Relaxed surfaces of GaCuCo6Ni8 (I4/mmm)

Miller indices refer to the conventional cell with roughly a = 7.0 Å, c = 7.1 Å. A slab's termination, or an adsorbate's site, needn't be the most stable one. Unless it was free, the lattice is the bulk crystal's, which may come from another functional.

A (111) slab (36 Co, 6 Cu, 6 Ga and 48 Ni atoms, net moment 99.8 μB), relaxed in r2SCAN:
96
Lattice="9.9592 0 0 4.9796 8.6176 0 0 0 24.3369" pbc="T T F"
Ga 9.959 0.022 6.864
Cu 4.98 0.015 7.016
Ni 1.263 2.14 7.128
Ni 8.696 2.14 7.128
Ni 3.731 2.172 7.132
Ni 6.228 2.172 7.132
Co 9.959 4.3 7.139
Co 4.98 4.352 7.118
Ni 6.225 6.482 7.148
Ni 8.724 6.451 7.142
Ni 11.195 6.451 7.142
Ni 13.693 6.482 7.148
Co 2.515 0 7.166
Co 7.444 0 7.166
Co 2.487 4.3 7.168
Co 7.473 4.3 7.168
Ni 1.247 0.684 9.124
Ni 3.728 0.692 9.135
Ni 6.231 0.692 9.135
Ni 8.712 0.684 9.124
Co 2.457 2.852 9.106
Ga 4.98 2.877 9.126
Co 7.503 2.852 9.106
Cu 9.959 2.865 9.137
Ni 3.705 5.032 9.113
Ni 6.254 5.032 9.113
Ni 8.691 5.031 9.125
Ni 11.227 5.031 9.125
Co 4.98 7.17 9.117
Co 7.473 7.169 9.11
Co 9.959 7.2 9.063
Co 12.446 7.169 9.11
Co 2.491 1.422 11.139
Co 7.468 1.422 11.139
Co 9.959 1.438 11.138
Ni 6.245 7.901 11.128
Ni 8.696 7.892 11.13
Ni 11.223 7.892 11.13
Ni 13.673 7.901 11.128
Co 4.98 1.409 11.17
Ni 3.713 3.562 11.167
Ni 6.246 3.562 11.167
Ni 8.691 3.573 11.174
Ni 11.227 3.573 11.174
Cu 4.98 5.738 11.151
Co 7.443 5.733 11.173
Ga 9.959 5.741 11.158
Co 12.475 5.733 11.173
Ni 1.268 2.146 13.162
Ni 8.691 2.146 13.162
Ni 3.713 2.156 13.17
Ni 6.246 2.156 13.17
Co 2.491 4.296 13.197
Co 4.98 4.309 13.167
Co 7.468 4.296 13.197
Co 9.959 4.28 13.199
Ni 6.243 6.444 13.207
Ni 8.694 6.435 13.209
Ni 11.224 6.435 13.209
Ni 13.675 6.444 13.207
Ga 4.98 8.594 13.179
Co 7.496 8.602 13.163
Cu 9.959 8.598 13.186
Co 12.423 8.602 13.163
Ni 1.268 0.687 15.212
Ni 3.705 0.686 15.224
Ni 6.254 0.686 15.224
Ni 8.691 0.687 15.212
Ga 4.98 2.842 15.211
Co 2.457 2.866 15.231
Co 7.503 2.866 15.231
Cu 9.959 2.853 15.2
Ni 3.728 5.026 15.202
Ni 6.231 5.026 15.202
Ni 8.712 5.034 15.213
Ni 11.206 5.034 15.213
Co 7.466 7.166 15.227
Co 9.959 7.166 15.22
Co 12.452 7.166 15.227
Co 4.98 7.135 15.274
Co 2.487 1.419 17.169
Co 4.98 1.366 17.219
Co 7.473 1.419 17.169
Co 9.959 1.419 17.198
Ni 3.731 3.546 17.205
Ni 6.228 3.546 17.205
Ni 8.696 3.578 17.209
Ni 11.222 3.578 17.209
Co 7.444 5.719 17.171
Co 12.474 5.719 17.171
Ni 6.215 7.885 17.195
Ni 8.713 7.853 17.189
Ni 11.205 7.853 17.189
Ni 13.703 7.885 17.195
Cu 4.98 5.703 17.321
Ga 9.959 5.696 17.472

A (110) slab (18 Co, 3 Cu, 3 Ga and 24 Ni atoms, net moment 50.3 μB), relaxed in r2SCAN with the first 16 atoms held:
48
Lattice="6.0961 0 0 -2.039 5.745 0 0 0 27.8127" pbc="T T F"
Ni 2.05 0.708 12.05
Ni -0.019 2.168 12.05
Ni 4.076 3.577 12.05
Ni 2.008 5.037 12.05
Co 0 0 13.252
Co 4.062 1.436 13.273
Co 2.029 2.873 13.294
Co -0.005 4.309 13.273
Ni 2.047 0.704 14.497
Ni -0.021 2.165 14.497
Ni 4.078 3.58 14.497
Ni 2.01 5.041 14.497
Ga 0 0 15.763
Co 4.045 1.448 15.763
Cu 2.029 2.873 15.763
Co 0.012 4.297 15.763
Ni 2.025 0.707 7.179
Ni -0.011 2.145 7.179
Ni 4.068 3.6 7.179
Ni 2.032 5.038 7.179
Co 0 0 8.245
Co 2.029 2.873 8.217
Co 4.053 1.443 8.304
Co 0.004 4.302 8.304
Ni 2.046 0.707 9.543
Ni -0.018 2.165 9.543
Ni 4.076 3.581 9.543
Ni 2.011 5.038 9.543
Cu 0 0 10.774
Co 4.083 1.422 10.794
Ga 2.029 2.873 10.764
Co -0.026 4.323 10.794
Ni 2.041 0.698 17.032
Ni -0.025 2.157 17.032
Ni 4.082 3.588 17.032
Ni 2.016 5.047 17.032
Co 4.074 1.428 18.241
Co 2.029 2.873 18.215
Co -0.017 4.317 18.241
Co 0 0 18.328
Ni 2.03 0.726 19.521
Ni 0.005 2.156 19.521
Ni 4.052 3.589 19.521
Ni 2.027 5.019 19.521
Co 4.062 1.437 20.602
Co -0.005 4.308 20.602
Cu 0 0 20.754
Ga 2.029 2.873 20.8

A (101) slab (18 Co, 3 Cu, 3 Ga and 24 Ni atoms, net moment 50.2 μB), relaxed in r2SCAN with the first 16 atoms held:
48
Lattice="6.0961 0 0 2.0286 5.7487 0 0 0 27.849" pbc="T T F"
Ni 6.088 4.307 12.046
Ga 0.01 0.007 12.069
Ni 2.058 1.456 12.091
Co 4.073 2.882 12.069
Ni 4.059 0.752 13.312
Co 6.106 2.182 13.324
Ni 2.06 3.578 13.312
Co 4.09 5.032 13.324
Ni 4.057 2.871 14.537
Ni 0.031 0.022 14.577
Co 2.044 1.446 14.557
Cu 6.106 4.321 14.557
Co 4.078 0.71 15.791
Ni 6.125 2.141 15.803
Co 2.027 3.609 15.791
Ni 4.057 5.064 15.803
Ga 4.049 2.865 7.061
Co 0.025 0.018 7.237
Ni 2.034 1.439 7.175
Ni 6.08 4.302 7.193
Ni 4.087 0.727 8.306
Co 6.129 2.159 8.301
Ni 2.046 3.612 8.306
Co 4.075 5.061 8.301
Cu 2.034 1.439 9.604
Ni 4.092 2.896 9.609
Co 6.099 4.316 9.564
Ni 8.104 5.734 9.578
Co 4.055 0.733 10.811
Ni 6.085 2.19 10.819
Co 2.041 3.58 10.811
Ni 4.089 5.009 10.819
Co 0.02 0.014 17.047
Ni 2.038 1.442 17.036
Ga 4.083 2.889 17.061
Ni 6.122 4.332 17.065
Ni 4.103 0.708 18.274
Co 6.144 2.167 18.3
Ni 2.033 3.634 18.274
Co 4.088 5.073 18.3
Ni 0.033 0.023 19.549
Cu 2.063 1.46 19.606
Ni 4.067 2.877 19.603
Co 6.097 4.314 19.578
Co 4.134 0.672 20.663
Ni 6.098 2.181 20.656
Co 2.009 3.675 20.663
Ni 4.086 5.025 20.656

A (211) slab (24 Co, 4 Cu, 4 Ga and 32 Ni atoms, net moment 67.1 μB), relaxed in r2SCAN with the first 24 atoms held:
64
Lattice="6.0961 0 0 -0.0104 9.9528 0 0 0 24.9554" pbc="T T F"
Ni 4.049 3.74 10.649
Co 4.068 1.26 10.693
Co 4.045 6.237 10.668
Ni 4.078 8.716 10.698
Co 0.005 0.006 11.393
Ni 0.021 2.475 11.38
Ga 0 4.983 11.393
Ni 6.075 7.491 11.406
Ni 2.018 1.25 12.088
Co 2.051 3.729 12.118
Ni 2.047 6.226 12.137
Co 2.029 8.705 12.093
Cu 4.068 2.496 12.83
Ni 4.049 5.006 12.841
Co 4.062 7.472 12.83
Ni 4.076 9.938 12.819
Co 6.084 1.263 13.543
Ni 6.077 8.718 13.523
Ni 0.021 3.742 13.572
Co 0 6.239 13.567
Ga 2.039 0.008 14.267
Ni 2.018 2.516 14.28
Co 2.034 4.985 14.267
Ni 2.05 7.453 14.254
Cu 6.092 2.486 7.122
Ni 0.052 5.004 7.231
Ni 0.152 9.942 7.196
Co 0.125 7.457 7.278
Ni 2.031 3.74 7.849
Co 2.002 1.284 7.905
Co 2.044 6.223 7.861
Ni 2.057 8.709 7.859
Ga 4.097 9.932 8.34
Ni 4.049 2.493 8.541
Co 4.07 4.97 8.504
Ni 4.091 7.424 8.5
Co 0.001 3.711 9.207
Ni 6.083 1.259 9.27
Ni 6.065 6.217 9.259
Co 0.006 8.714 9.251
Ni 2.047 0.031 9.985
Co 2.037 2.508 9.962
Ni 2.065 4.965 9.958
Cu 2.034 7.47 9.977
Ni 4.068 1.257 14.993
Co 4.061 3.746 14.984
Ni 4.046 6.204 14.969
Co 4.067 8.688 14.99
Ni 0.004 0.035 15.672
Co 0.032 2.48 15.683
Ni 0.014 4.969 15.667
Cu 0.009 7.482 15.668
Ni 2.045 3.749 16.411
Co 2.004 6.25 16.463
Ni 2.024 8.733 16.47
Co 2.032 1.274 16.557
Co 4.05 0.012 17.05
Ni 4.078 2.503 17.086
Ni 4.039 7.476 17.079
Ga 3.951 4.99 17.365
Ni 6.022 1.219 17.734
Co 0.015 3.722 17.719
Ni 6.02 6.19 17.708
Co 6.043 8.742 17.732
